Relaxed crystal structures

Ba8ZrTi7O24 (I4mm), relaxed in r2SCANh:
{"group": "I4mm", "cell": {"a": 7.987, "c": 16.414}, "sites": [["Ba", "8c", 0.2454, 0.2454, 0], ["Ba", "8c", 0.2481, 0.2481, 0.2528], ["Zr", "2a", 0, 0, 0.6266], ["Ti", "2a", 0, 0, 0.1315], ["Ti", "2a", 0, 0, 0.3798], ["Ti", "2a", 0, 0, 0.8773], ["Ti", "4b", 0, 0.5, 0.1323], ["Ti", "4b", 0, 0.5, 0.381], ["O", "2a", 0, 0, 0.2431], ["O", "2a", 0, 0, 0.4917], ["O", "2a", 0, 0, 0.7502], ["O", "2a", 0, 0, 0.9909], ["O", "4b", 0, 0.5, 0.2429], ["O", "4b", 0, 0.5, 0.4907], ["O", "8d", 0.2486, 0, 0.1222], ["O", "8d", 0.2489, 0, 0.3712], ["O", "8d", 0.2512, 0, 0.8718], ["O", "8d", 0.2594, 0, 0.6198]]}

Tb2MgTiO6 (P21/c), relaxed in r2SCANh:
{"group": "P2_1/c", "cell": {"a": 5.295, "b": 5.581, "c": 9.259, "beta": 124.6}, "sites": [["Tb", "4e", 0.2311, 0.0653, 0.7485], ["Mg", "2a", 0, 0, 0], ["Ti", "2d", 0.5, 0, 0.5], ["O", "4e", 0.1488, 0.1897, 0.4462], ["O", "4e", 0.254, 0.7056, 0.4409], ["O", "4e", 0.3657, 0.0391, 0.2568]]}

Rb2Ti4O9 (C2/m), relaxed in r2SCANh:
{"group": "C2/m", "cell": {"a": 19.062, "b": 3.784, "c": 12.035, "beta": 106.55}, "sites": [["Rb", "4i", 0.0203, 0, 0.331], ["Rb", "4i", 0.0838, 0, 0.083], ["Ti", "4i", 0.2537, 0, 0.8342], ["Ti", "4i", 0.2951, 0, 0.6034], ["Ti", "4i", 0.3346, 0, 0.3754], ["Ti", "4i", 0.3729, 0, 0.1391], ["O", "4i", 0.1546, 0, 0.8568], ["O", "4i", 0.1943, 0, 0.6416], ["O", "4i", 0.2307, 0, 0.4218], ["O", "4i", 0.267, 0, 0.2001], ["O", "4i", 0.3144, 0, 0.9731], ["O", "4i", 0.3345, 0, 0.7562], ["O", "4i", 0.3725, 0, 0.5372], ["O", "4i", 0.4092, 0, 0.317], ["O", "4i", 0.4586, 0, 0.1212]]}

Li7Ti12NbO30 (R3), relaxed in r2SCANh:
{"group": "R3", "cell": {"a": 5.066, "c": 69.69}, "sites": [["Li", "3a", 0, 0, 0], ["Li", "3a", 0, 0, 0.0507], ["Li", "3a", 0, 0, 0.1348], ["Li", "3a", 0, 0, 0.4163], ["Li", "3a", 0, 0, 0.499], ["Li", "3a", 0, 0, 0.6327], ["Li", "3a", 0, 0, 0.7799], ["Ti", "3a", 0, 0, 0.1864], ["Ti", "3a", 0, 0, 0.2269], ["Ti", "3a", 0, 0, 0.3201], ["Ti", "3a", 0, 0, 0.3626], ["Ti", "3a", 0, 0, 0.458], ["Ti", "3a", 0, 0, 0.5925], ["Ti", "3a", 0, 0, 0.6862], ["Ti", "3a", 0, 0, 0.7286], ["Ti", "3a", 0, 0, 0.8205], ["Ti", "3a", 0, 0, 0.8627], ["Ti", "3a", 0, 0, 0.9197], ["Ti", "3a", 0, 0, 0.96], ["Nb", "3a", 0, 0, 0.0924], ["O", "9b", 0.0026, 0.3286, 0.2417], ["O", "9b", 0.002, 0.6229, 0.1406], ["O", "9b", 0.0078, 0.3733, 0.6412], ["O", "9b", 0.0218, 0.3883, 0.5082], ["O", "9b", 0.023, 0.6338, 0.0081], ["O", "9b", 0.0409, 0.7016, 0.7408], ["O", "9b", 0.047, 0.3374, 0.1077], ["O", "9b", 0.0538, 0.3564, 0.3736], ["O", "9b", 0.08, 0.7225, 0.8744], ["O", "9b", 0.0906, 0.7454, 0.6066]]}
